Relaxed surfaces of Cu26Na3 (P21/m)

Miller indices refer to the conventional cell with roughly a = 4.3 Å, b = 5.0 Å, c = 36.3 Å, beta = 90.0°. A slab's termination, or an adsorbate's site, needn't be the most stable one. Unless it was free, the lattice is the bulk crystal's, which may come from another functional.

A (001) slab (52 Cu and 6 Na atoms), relaxed in r2SCAN+rVV10 with the first 48 atoms held:
58
Lattice="4.3491 0 0 0 5.0217 0 0 0 47.8109" pbc="T T F"
Cu 1.661 1.255 12.018
Cu 3.836 2.514 12.024
Cu 1.666 3.766 12.023
Cu 3.836 5.019 12.024
Cu 0.941 0 14.079
Cu 3.115 1.255 14.078
Cu 0.941 2.511 14.079
Cu 3.115 3.766 14.082
Cu 2.393 0 16.14
Cu 0.219 1.255 16.139
Cu 2.393 2.51 16.14
Cu 0.218 3.766 16.14
Cu 3.846 0 18.201
Cu 1.671 1.255 18.202
Cu 3.846 2.511 18.201
Cu 1.672 3.766 18.2
Cu 0.95 0 20.262
Cu 3.125 1.255 20.262
Cu 0.95 2.511 20.262
Cu 3.124 3.766 20.261
Cu 2.4 0 22.322
Cu 0.226 1.255 22.322
Cu 2.4 2.511 22.322
Cu 0.225 3.766 22.322
Cu 3.85 0 24.383
Cu 1.675 1.255 24.384
Cu 3.85 2.511 24.383
Cu 1.675 3.766 24.383
Cu 0.954 0 26.444
Cu 3.128 1.255 26.444
Cu 0.954 2.511 26.444
Cu 3.128 3.766 26.443
Cu 2.407 0 28.505
Cu 0.232 1.255 28.505
Cu 2.407 2.511 28.505
Cu 0.232 3.766 28.506
Cu 3.859 0 30.566
Cu 1.685 1.255 30.563
Cu 3.859 2.511 30.566
Cu 1.685 3.766 30.567
Cu 0.964 0.003 32.62
Cu 3.133 1.255 32.621
Cu 0.964 2.508 32.62
Cu 3.138 3.766 32.627
Cu 2.413 0 34.692
Cu 0.215 1.255 34.679
Cu 2.413 2.511 34.692
Cu 0.263 3.766 34.669
Na 1.318 1.255 7.462
Na 3.438 3.766 7.46
Cu 0.182 1.255 9.974
Cu 2.386 2.511 9.953
Cu 0.239 3.766 9.973
Cu 2.386 5.021 9.953
Na 1.382 1.255 37.214
Na 3.506 3.766 37.212
Na 3.547 1.255 40.213
Na 1.369 3.766 40.219

A (011) slab (156 Cu and 18 Na atoms), relaxed in r2SCAN+rVV10 with the first 74 atoms held:
174
Lattice="4.3491 0 0 -0.2253 36.5002 0 0 0 29.6322" pbc="T T F"
Cu -0.001 1.209 11.707
Na 3.152 19.461 11.707
Cu 0.715 9.547 11.817
Cu 0.513 27.336 11.878
Cu 1.224 35.669 11.991
Cu 2.167 7.506 12.101
Na 1.049 16.324 12.143
Cu 1.962 25.285 12.166
Cu 2.678 33.628 12.274
Cu 3.621 5.464 12.384
Cu -0.038 13.783 12.496
Cu 4.131 31.585 12.558
Cu 0.725 3.423 12.667
Cu 1.436 11.761 12.777
Cu 1.234 29.543 12.842
Cu 2.175 1.382 12.951
Cu 2.889 9.721 13.06
Cu 2.688 27.503 13.125
Cu 3.399 35.841 13.235
Cu -0.007 7.679 13.344
Cu 4.161 25.48 13.406
Cu 0.503 33.8 13.518
Cu 1.446 5.636 13.627
Cu 2.162 13.979 13.736
Na 3.075 22.939 13.759
Cu 1.956 31.758 13.801
Cu 2.899 3.595 13.911
Cu 3.611 11.928 14.024
Cu 3.408 29.717 14.085
Cu 0.001 1.554 14.194
Na 0.972 19.803 14.195
Cu 0.715 9.892 14.304
Cu 0.513 27.682 14.371
Cu 1.225 36.013 14.478
Cu 2.167 7.851 14.587
Na 3.176 16.67 14.63
Cu 1.962 25.63 14.652
Cu 2.678 33.972 14.761
Cu 3.621 5.81 14.871
Cu 0.01 14.139 14.981
Cu 4.131 31.931 15.045
Cu 0.725 3.768 15.155
Cu 1.441 12.101 15.264
Cu 1.234 29.893 15.328
Cu 2.175 1.727 15.438
Cu 2.89 10.062 15.548
Cu 2.683 27.854 15.611
Cu 3.399 36.186 15.721
Cu -0.007 8.024 15.831
Cu 4.114 25.815 15.894
Cu 0.503 34.145 16.005
Cu 1.446 5.983 16.114
Cu 2.162 14.325 16.223
Na 0.948 23.284 16.246
Cu 1.956 32.104 16.289
Cu 2.899 3.942 16.398
Cu 3.611 12.272 16.505
Cu 3.408 30.062 16.572
Cu -0.001 1.9 16.681
Na 3.152 20.152 16.681
Cu 0.715 10.238 16.791
Cu 0.513 28.027 16.852
Cu 1.224 36.359 16.965
Cu 2.167 8.196 17.075
Na 1.049 17.015 17.117
Cu 1.962 25.976 17.14
Cu 2.678 34.319 17.248
Cu 3.621 6.155 17.358
Cu -0.038 14.474 17.47
Cu 4.131 32.276 17.532
Cu 0.725 4.114 17.641
Cu 1.436 12.452 17.751
Cu 1.234 30.234 17.816
Cu 2.175 2.073 17.925
Na 1.603 24.935 6.659
Cu 3.635 4.734 7.529
Cu 0.041 12.996 7.744
Cu 4.122 30.939 7.69
Cu 0.733 2.732 7.763
Cu 1.477 10.993 7.879
Cu 1.235 28.945 7.915
Cu 2.167 0.696 8.035
Cu 2.907 8.969 8.137
Cu 2.699 26.956 8.218
Cu 3.389 35.174 8.311
Cu 0 6.945 8.386
Cu 1.458 4.938 8.621
Cu 3.988 24.923 8.637
Cu 0.484 33.144 8.555
Cu 2.202 13.151 8.841
Cu 1.945 31.135 8.788
Cu 2.895 2.876 8.9
Na 0.962 19.034 8.889
Cu 3.634 11.139 9.024
Na 3.119 15.813 9.065
Cu 3.396 29.1 9.077
Cu -0.005 0.855 9.172
Cu 0.73 9.132 9.281
Cu 0.511 27.08 9.328
Cu 1.213 35.321 9.449
Cu 2.173 7.115 9.555
Cu 1.864 25.091 9.687
Cu 2.662 33.303 9.728
Cu 3.618 5.106 9.906
Cu 0.018 13.44 10.079
Cu 4.116 31.289 10.076
Cu 0.727 3.067 10.192
Cu 1.437 11.356 10.322
Cu 1.23 29.24 10.365
Cu 2.171 1.03 10.471
Cu 2.897 9.335 10.575
Na 0.986 22.57 10.572
Cu 2.694 27.223 10.662
Cu 3.396 35.5 10.749
Cu 0.005 7.319 10.857
Cu 4.094 25.151 10.999
Cu 0.504 33.476 11.03
Cu 1.451 5.285 11.139
Cu 2.172 13.643 11.272
Cu 1.955 31.435 11.309
Cu 2.902 3.245 11.418
Cu 3.605 11.564 11.528
Cu 3.412 29.4 11.595
Cu 2.887 10.388 18.039
Cu 2.687 28.209 18.105
Cu 3.622 0.039 18.215
Cu -0.006 8.347 18.322
Cu 4.146 26.176 18.349
Cu 0.497 34.499 18.494
Cu 1.446 6.306 18.603
Cu 2.186 14.655 18.655
Cu 1.942 32.464 18.776
Cu 2.903 4.283 18.883
Cu 3.605 12.574 18.977
Na 3.043 23.688 19.08
Cu 3.402 30.452 19.051
Cu 0.003 2.253 19.163
Cu 0.719 10.539 19.263
Cu 0.509 28.42 19.315
Cu 1.447 0.216 19.441
Na 0.923 20.544 19.361
Cu 2.185 8.494 19.557
Cu 1.94 26.337 19.587
Cu 2.678 34.679 19.727
Cu 3.638 6.479 19.905
Cu 0.092 14.743 19.946
Na 3.09 17.351 20.061
Cu 4.122 32.669 20.076
Cu 0.737 4.461 20.184
Cu 1.445 12.688 20.286
Cu 1.214 30.653 20.352
Cu 2.179 2.428 20.462
Cu 2.912 10.681 20.558
Cu 2.664 28.658 20.59
Cu 3.627 0.407 20.734
Cu 0.011 8.644 20.845
Cu 4.088 26.596 20.801
Cu 2.298 14.788 21.046
Cu 0.489 34.847 21.012
Cu 1.468 6.638 21.077
Cu 1.945 32.84 21.246
Cu 2.91 4.609 21.322
Cu 3.638 12.821 21.415
Cu 3.386 30.818 21.493
Cu 0.008 2.587 21.598
Cu 0.728 10.826 21.716
Cu 0.454 28.785 21.747
Cu 1.44 0.551 21.87
Cu 2.186 8.836 21.944
Na 0.832 24.194 21.898
Cu 1.931 26.851 21.922
Na 3.067 20.939 22.115
Cu 2.661 35.05 22.104
Na 0.266 14.991 22.964

A (012) slab (156 Cu and 18 Na atoms), relaxed in r2SCAN+rVV10 with the first 72 atoms held:
174
Lattice="4.3491 0 0 -0.2253 37.5222 0 0 0 29.2291" pbc="T T F"
Cu 1.225 37.216 11.697
Cu 0.725 4.002 11.803
Cu -0.007 8.309 11.909
Cu 3.611 12.61 12.015
Na 1.049 17.392 11.992
Cu 4.161 26.635 12.031
Cu 3.408 30.924 12.142
Cu 2.678 35.231 12.248
Cu 2.175 2.016 12.355
Cu 1.446 6.324 12.461
Cu 0.715 10.631 12.567
Cu -0.038 14.92 12.679
Na 3.075 24.163 12.717
Cu 0.513 28.945 12.695
Cu 4.131 33.245 12.8
Cu 3.624 0.031 12.906
Cu 2.899 4.338 13.013
Cu 2.167 8.645 13.12
Cu 1.436 12.953 13.225
Cu 1.962 26.948 13.246
Cu 1.234 31.263 13.351
Cu 0.503 35.567 13.458
Cu -0.001 2.352 13.564
Na 0.972 21.111 13.565
Cu 3.621 6.66 13.671
Cu 2.889 10.968 13.777
Cu 2.162 15.279 13.882
Cu 2.683 29.279 13.902
Cu 1.956 33.582 14.01
Cu 1.45 0.367 14.116
Cu 0.725 4.674 14.222
Cu -0.007 8.982 14.328
Cu 3.611 13.283 14.44
Na 3.176 18.065 14.411
Cu 4.114 27.297 14.453
Cu 3.408 31.596 14.561
Cu 2.678 35.904 14.667
Cu 2.175 2.688 14.774
Cu 1.446 6.995 14.881
Cu 0.715 11.303 14.987
Cu 0.01 15.602 15.095
Na 0.948 24.834 15.137
Cu 0.513 29.615 15.108
Cu 4.131 33.917 15.219
Cu 3.624 0.703 15.326
Cu 2.899 5.009 15.432
Cu 2.167 9.317 15.538
Cu 1.441 13.619 15.646
Cu 1.962 27.62 15.666
Cu 1.234 31.931 15.771
Cu 0.503 36.239 15.877
Cu 0.001 3.024 15.984
Na 3.152 21.787 15.983
Cu 3.621 7.332 16.09
Cu 2.89 11.636 16.197
Cu 2.162 15.951 16.302
Cu 2.688 29.946 16.322
Cu 1.956 34.253 16.428
Cu 1.45 1.038 16.535
Cu 0.725 5.346 16.642
Cu -0.007 9.653 16.748
Na 1.049 18.736 16.831
Cu 3.611 13.954 16.853
Cu 4.161 27.979 16.869
Cu 3.408 32.268 16.981
Cu 2.678 36.575 17.087
Cu 2.175 3.36 17.193
Cu 1.446 7.668 17.299
Cu 0.715 11.975 17.406
Cu -0.038 16.264 17.517
Cu 0.513 30.289 17.533
Na 3.075 25.507 17.556
Na 3.928 25.202 6.761
Cu 2.659 33.932 7.513
Cu 2.167 0.687 7.628
Cu 1.448 4.969 7.734
Cu 0.731 9.248 7.846
Cu 0.458 27.754 7.961
Cu 4.108 31.986 8.009
Cu 0.028 13.536 8.062
Cu 3.378 36.239 8.086
Cu 2.884 2.996 8.195
Na 0.988 19.735 8.219
Cu 2.164 7.276 8.305
Cu 1.447 11.55 8.424
Cu 1.844 25.885 8.532
Cu 1.202 30.016 8.522
Cu 0.483 34.27 8.575
Cu 4.335 1.021 8.684
Cu 3.615 5.304 8.788
Cu 2.898 9.581 8.896
Na 3.124 16.505 8.999
Cu 2.663 28.082 9.01
Cu 2.186 13.822 9.124
Cu 1.927 32.273 9.124
Cu 1.196 36.544 9.229
Cu 0.701 3.307 9.336
Cu -0.02 7.59 9.444
Cu 3.611 11.86 9.57
Cu 4.03 26.051 9.623
Cu 3.393 30.309 9.666
Cu 2.655 34.594 9.829
Cu 2.154 1.353 9.938
Na 1.093 23.465 9.877
Cu 1.432 5.643 10.045
Cu 0.711 9.928 10.157
Cu 0.008 14.273 10.32
Cu 0.499 28.343 10.287
Cu 4.121 32.601 10.389
Cu 3.396 36.897 10.49
Cu 2.897 3.667 10.595
Cu 2.172 7.959 10.704
Cu 1.437 12.246 10.836
Na 3.18 20.352 10.947
Cu 1.938 26.311 10.889
Cu 1.238 30.628 10.932
Cu 0.496 34.908 11.033
Cu -0.004 1.685 11.141
Cu 3.62 5.982 11.246
Cu 2.891 10.278 11.356
Cu 2.165 14.626 11.48
Cu 2.688 28.625 11.476
Cu 1.956 32.925 11.581
Cu 4.127 34.607 17.645
Cu 3.627 1.373 17.75
Cu 2.903 5.675 17.858
Cu 2.17 9.969 17.962
Cu 1.436 14.275 18.073
Cu 1.958 28.275 18.066
Cu 1.228 32.63 18.189
Cu 0.498 36.924 18.302
Cu 0.002 3.691 18.399
Cu 3.625 7.985 18.503
Cu 2.888 12.267 18.608
Na 0.947 22.535 18.586
Cu 2.189 16.586 18.659
Cu 2.684 30.658 18.711
Cu 1.951 34.955 18.84
Cu 1.468 1.716 18.954
Cu 0.745 6.003 19.059
Cu 0.014 10.285 19.165
Cu 4.114 28.63 19.226
Cu 3.623 14.55 19.261
Cu 3.407 32.979 19.385
Cu 2.686 37.284 19.566
Cu 2.202 4.05 19.66
Na 3.044 19.425 19.669
Cu 1.476 8.327 19.766
Cu 0.74 12.588 19.87
Cu 0.098 16.838 19.928
Cu 0.508 31.047 19.973
Cu 4.132 35.324 20.102
Cu 3.635 2.052 20.206
Cu 2.917 6.335 20.314
Cu 2.191 10.592 20.422
Cu 1.933 29.084 20.42
Cu 1.461 14.81 20.541
Na 0.999 26.403 20.546
Cu 1.214 33.32 20.645
Cu 0.741 0.085 20.702
Cu 0.019 4.36 20.797
Cu 3.646 8.631 20.909
Cu 2.916 12.867 21.02
Cu 2.285 17.006 21.016
Cu 2.671 31.359 21.12
Cu 1.942 35.614 21.21
Cu 1.456 2.391 21.265
Na 3.139 23.204 21.288
Cu 0.738 6.667 21.374
Cu 0.018 10.922 21.486
Cu 4.091 29.371 21.48
Cu 3.663 15.129 21.586
Cu 3.383 33.66 21.696
Na 0.205 17.648 22.801

A (100) slab (156 Cu and 18 Na atoms), relaxed in r2SCAN+rVV10 with the first 64 atoms held:
174
Lattice="5.0217 0 0 0 36.1538 0 0 0 27.5532" pbc="T T F"
Na 1.255 18.122 11.442
Na 3.766 21.289 11.445
Cu 0 2.11 11.788
Cu 2.511 2.11 11.788
Cu 0 8.293 11.759
Cu 2.511 8.293 11.759
Cu 0 32.082 11.823
Cu 2.511 32.082 11.823
Cu 2.514 25.906 11.852
Cu 5.019 25.906 11.852
Cu 1.255 12.411 12.439
Cu 1.255 0.054 12.526
Cu 3.766 0.054 12.525
Cu 1.255 6.237 12.494
Cu 3.766 6.238 12.494
Cu 3.766 12.4 12.486
Cu 1.255 23.862 12.565
Cu 3.766 23.852 12.613
Cu 1.255 30.025 12.558
Cu 3.766 30.026 12.557
Cu 0 4.18 13.228
Cu 2.511 4.18 13.228
Cu 0.003 10.357 13.2
Cu 2.508 10.357 13.2
Cu 0 27.969 13.293
Cu 2.511 27.969 13.293
Cu 0 34.152 13.263
Cu 2.511 34.152 13.263
Na 1.255 14.973 13.606
Na 3.766 18.14 13.61
Na 1.255 21.303 13.667
Cu 1.255 8.303 13.934
Cu 3.766 8.308 13.934
Cu 1.255 2.125 13.963
Cu 3.766 2.123 13.963
Cu 1.255 25.913 14.026
Cu 3.766 25.918 14.031
Cu 1.255 32.096 13.998
Cu 3.766 32.095 13.998
Cu 0 12.437 14.636
Cu 2.511 12.437 14.636
Cu 0 0.068 14.7
Cu 2.511 0.068 14.7
Cu 0 6.25 14.669
Cu 2.511 6.25 14.669
Cu 0 30.039 14.732
Cu 2.51 30.039 14.732
Cu 0 23.852 14.764
Cu 2.511 23.852 14.764
Cu 1.255 4.194 15.403
Cu 3.766 4.193 15.403
Cu 1.255 10.371 15.369
Cu 3.766 10.376 15.375
Cu 1.255 34.166 15.438
Cu 3.766 34.165 15.438
Cu 1.255 27.982 15.467
Cu 3.766 27.986 15.467
Na 3.766 14.986 15.733
Na 1.255 18.149 15.79
Na 3.766 21.316 15.794
Cu 0 2.137 16.137
Cu 2.511 2.137 16.137
Cu 0 8.32 16.108
Cu 2.511 8.32 16.108
Cu 0 2.062 7.538
Cu 2.511 2.062 7.538
Cu 2.512 8.191 7.515
Cu 5.021 8.191 7.515
Cu 2.522 25.968 7.594
Cu 5.01 25.968 7.594
Cu 0 32.074 7.564
Cu 2.511 32.074 7.564
Cu 1.255 6.178 8.147
Cu 3.766 6.177 8.147
Cu 1.255 0.041 8.175
Cu 3.766 0.041 8.175
Cu 1.255 30.055 8.202
Cu 3.766 30.056 8.201
Cu 1.255 12.21 8.256
Cu 3.766 12.349 8.294
Cu 3.766 23.929 8.337
Cu 1.255 24.044 8.325
Cu 0 4.162 8.825
Cu 2.511 4.162 8.825
Cu 2.528 10.274 8.811
Cu 5.004 10.274 8.811
Na 1.255 14.894 8.782
Na 1.255 21.375 8.949
Cu 2.513 28.036 8.891
Cu 5.019 28.036 8.891
Cu 0 34.17 8.853
Cu 2.511 34.17 8.853
Na 3.766 18.14 8.958
Cu 1.255 2.125 9.628
Cu 3.766 2.126 9.628
Cu 1.255 8.274 9.603
Cu 3.766 8.267 9.609
Cu 1.255 26.014 9.71
Cu 3.766 25.975 9.699
Cu 1.255 32.129 9.657
Cu 3.766 32.128 9.657
Cu 0 0.043 10.348
Cu 2.511 0.043 10.348
Cu 0.001 6.203 10.32
Cu 2.51 6.203 10.32
Cu 0.005 12.42 10.334
Cu 2.505 12.42 10.334
Cu 0.003 23.837 10.445
Cu 2.508 23.837 10.445
Cu 0 30.042 10.377
Cu 2.511 30.042 10.377
Cu 1.255 4.165 11.048
Cu 3.766 4.166 11.048
Cu 1.255 10.337 11.013
Cu 3.766 10.345 11.024
Cu 1.255 27.995 11.124
Cu 3.766 27.986 11.116
Cu 1.255 34.15 11.081
Cu 3.766 34.149 11.081
Na 3.766 14.971 11.248
Cu 0 25.938 16.21
Cu 2.51 25.938 16.21
Cu 0 32.107 16.179
Cu 2.511 32.107 16.179
Cu 1.255 6.269 16.848
Cu 3.766 6.257 16.839
Cu 3.766 12.401 16.799
Cu 1.255 12.482 16.769
Cu 1.255 0.086 16.875
Cu 3.766 0.087 16.875
Cu 1.255 23.861 16.859
Cu 3.766 23.901 16.899
Cu 1.255 30.065 16.908
Cu 3.766 30.067 16.908
Cu 0.014 10.318 17.521
Cu 2.497 10.318 17.521
Cu 0 4.17 17.561
Cu 2.51 4.17 17.561
Cu 2.512 27.991 17.623
Cu 5.021 27.991 17.623
Cu 0 34.151 17.594
Cu 2.511 34.151 17.594
Na 1.255 21.337 18.247
Cu 3.766 8.268 18.317
Na 3.766 18.244 18.295
Cu 1.255 2.123 18.365
Cu 3.766 2.123 18.365
Cu 1.255 8.298 18.36
Cu 1.255 25.971 18.419
Cu 3.766 25.977 18.44
Cu 1.255 32.111 18.402
Cu 3.766 32.111 18.402
Na 1.255 14.96 18.485
Cu 0 12.341 18.914
Cu 2.511 12.341 18.914
Cu 0 0.092 19.044
Cu 2.511 0.092 19.044
Cu 0.001 6.256 19.017
Cu 2.51 6.256 19.017
Cu 0.006 23.948 18.954
Cu 2.505 23.948 18.954
Cu 0.001 30.087 19.078
Cu 2.51 30.087 19.078
Cu 1.255 4.231 19.648
Cu 3.766 4.232 19.648
Cu 3.766 10.326 19.608
Cu 1.255 10.401 19.689
Cu 1.255 28.067 19.711
Cu 3.766 28.074 19.715
Cu 1.255 34.223 19.681
Cu 3.766 34.223 19.681
Na 3.766 22.087 20.799
Na 1.255 18.838 20.877
Na 3.766 12.337 21.533

A (100) slab (156 Cu and 18 Na atoms), relaxed in r2SCAN+rVV10 with the first 58 atoms held:
174
Lattice="5.0217 0 0 0 36.1538 0 0 0 27.2619" pbc="T T F"
Cu 0 0.041 11.823
Cu 2.511 0.041 11.823
Cu 0 6.223 11.792
Cu 2.511 6.223 11.792
Cu 0 12.41 11.759
Cu 2.511 12.41 11.759
Cu 0 23.825 11.887
Cu 2.511 23.825 11.887
Cu 0 30.012 11.855
Cu 2.51 30.012 11.855
Cu 1.255 4.167 12.526
Cu 3.766 4.166 12.526
Cu 1.255 10.344 12.492
Cu 3.766 10.349 12.497
Cu 1.255 27.955 12.589
Cu 3.766 27.959 12.589
Cu 1.255 34.139 12.561
Cu 3.766 34.138 12.56
Na 3.766 14.959 12.856
Na 1.255 18.122 12.913
Na 3.766 21.289 12.917
Cu 0 8.293 13.231
Cu 2.511 8.293 13.231
Cu 0 2.11 13.26
Cu 2.511 2.11 13.26
Cu 2.514 25.906 13.323
Cu 5.019 25.906 13.323
Cu 0 32.082 13.295
Cu 2.511 32.082 13.295
Cu 1.255 12.411 13.91
Cu 1.255 0.054 13.998
Cu 3.766 0.054 13.997
Cu 1.255 6.237 13.966
Cu 3.766 6.238 13.966
Cu 3.766 12.4 13.958
Cu 1.255 23.862 14.037
Cu 1.255 30.025 14.029
Cu 3.766 30.026 14.029
Cu 3.766 23.852 14.085
Cu 0 4.18 14.7
Cu 2.511 4.18 14.7
Cu 0.003 10.357 14.672
Cu 2.508 10.357 14.672
Cu 0 34.152 14.735
Cu 2.511 34.152 14.735
Cu 0 27.969 14.764
Cu 2.511 27.969 14.764
Na 1.255 14.973 15.078
Na 3.766 18.14 15.082
Na 1.255 21.303 15.139
Cu 1.255 2.125 15.435
Cu 3.766 2.123 15.434
Cu 1.255 8.303 15.406
Cu 3.766 8.308 15.406
Cu 1.255 25.913 15.498
Cu 3.766 25.918 15.503
Cu 1.255 32.096 15.469
Cu 3.766 32.095 15.469
Cu 0 6.151 7.542
Cu 2.511 6.151 7.542
Cu 0 0.011 7.567
Cu 2.511 0.011 7.567
Cu 0 12.23 7.59
Cu 2.511 12.23 7.59
Cu 0 30.031 7.592
Cu 2.51 30.031 7.592
Cu 0.002 23.959 7.692
Cu 2.509 23.959 7.692
Na 3.766 14.873 7.859
Na 1.255 18.121 8.009
Na 3.766 21.357 7.974
Cu 1.255 4.132 8.178
Cu 3.766 4.132 8.178
Cu 1.255 10.225 8.163
Cu 3.766 10.243 8.176
Cu 1.255 28.008 8.232
Cu 3.766 28.012 8.234
Cu 1.255 34.144 8.206
Cu 3.766 34.143 8.206
Cu 2.513 8.237 8.842
Cu 5.02 8.237 8.842
Cu 0 2.109 8.852
Cu 2.511 2.109 8.852
Cu 0 32.119 8.889
Cu 2.511 32.119 8.889
Cu 2.516 25.996 8.95
Cu 5.016 25.996 8.95
Cu 1.255 6.217 9.634
Cu 3.766 6.215 9.635
Cu 1.255 12.338 9.633
Cu 1.255 0.068 9.659
Cu 3.766 0.069 9.659
Cu 3.766 12.457 9.656
Cu 1.255 23.963 9.742
Cu 1.255 30.072 9.687
Cu 3.766 30.075 9.686
Cu 3.766 23.85 9.759
Cu 2.517 10.309 10.324
Cu 5.015 10.309 10.324
Cu 0 4.143 10.351
Cu 2.511 4.143 10.351
Cu 2.513 27.983 10.413
Cu 5.02 27.983 10.413
Cu 0 34.138 10.381
Cu 2.511 34.138 10.381
Na 1.255 14.959 10.488
Na 3.766 18.129 10.503
Na 1.255 21.314 10.558
Cu 1.255 2.1 11.077
Cu 3.766 2.101 11.077
Cu 1.255 8.272 11.052
Cu 3.766 8.272 11.056
Cu 3.766 25.906 11.149
Cu 1.255 32.087 11.114
Cu 3.766 32.086 11.115
Cu 1.255 25.93 11.163
Cu 2.519 12.438 16.103
Cu 5.014 12.438 16.103
Cu 0 0.059 16.18
Cu 2.511 0.059 16.18
Cu 0 6.235 16.152
Cu 2.511 6.235 16.152
Cu 2.527 23.832 16.199
Cu 5.006 23.832 16.199
Cu 0 30.045 16.21
Cu 2.511 30.045 16.21
Cu 1.255 10.333 16.815
Cu 3.766 10.316 16.81
Cu 1.255 4.185 16.881
Cu 3.766 4.184 16.88
Cu 1.255 28.014 16.94
Cu 3.766 28.02 16.94
Cu 1.255 34.165 16.913
Cu 3.766 34.165 16.913
Na 1.255 18.155 17.51
Cu 0 2.093 17.598
Cu 2.511 2.093 17.598
Cu 0.001 8.25 17.572
Cu 2.51 8.25 17.572
Cu 2.517 25.97 17.631
Cu 5.016 25.97 17.631
Cu 0.001 32.079 17.632
Cu 2.51 32.079 17.632
Na 3.766 14.933 17.694
Na 3.766 21.37 17.677
Cu 1.255 12.346 18.214
Cu 1.255 23.916 18.241
Cu 3.766 12.249 18.275
Cu 1.255 0.046 18.405
Cu 3.766 0.047 18.405
Cu 1.255 6.215 18.386
Cu 3.766 6.215 18.384
Cu 3.766 24.006 18.414
Cu 1.255 30.041 18.443
Cu 3.766 30.044 18.443
Cu 0.001 10.312 18.999
Cu 2.509 10.312 18.999
Cu 0 4.182 19.052
Cu 2.511 4.182 19.052
Cu 0 28.013 19.118
Cu 2.511 28.013 19.118
Cu 0 34.172 19.082
Cu 2.511 34.172 19.082
Cu 1.255 2.157 19.684
Cu 3.766 2.157 19.685
Cu 1.255 8.323 19.683
Cu 3.766 8.32 19.679
Cu 1.255 25.963 19.704
Cu 1.255 32.149 19.721
Cu 3.766 32.15 19.721
Cu 3.766 25.994 19.785
Na 3.766 18.62 20.084
Na 1.255 23.299 20.86
Na 1.255 11.667 21.083
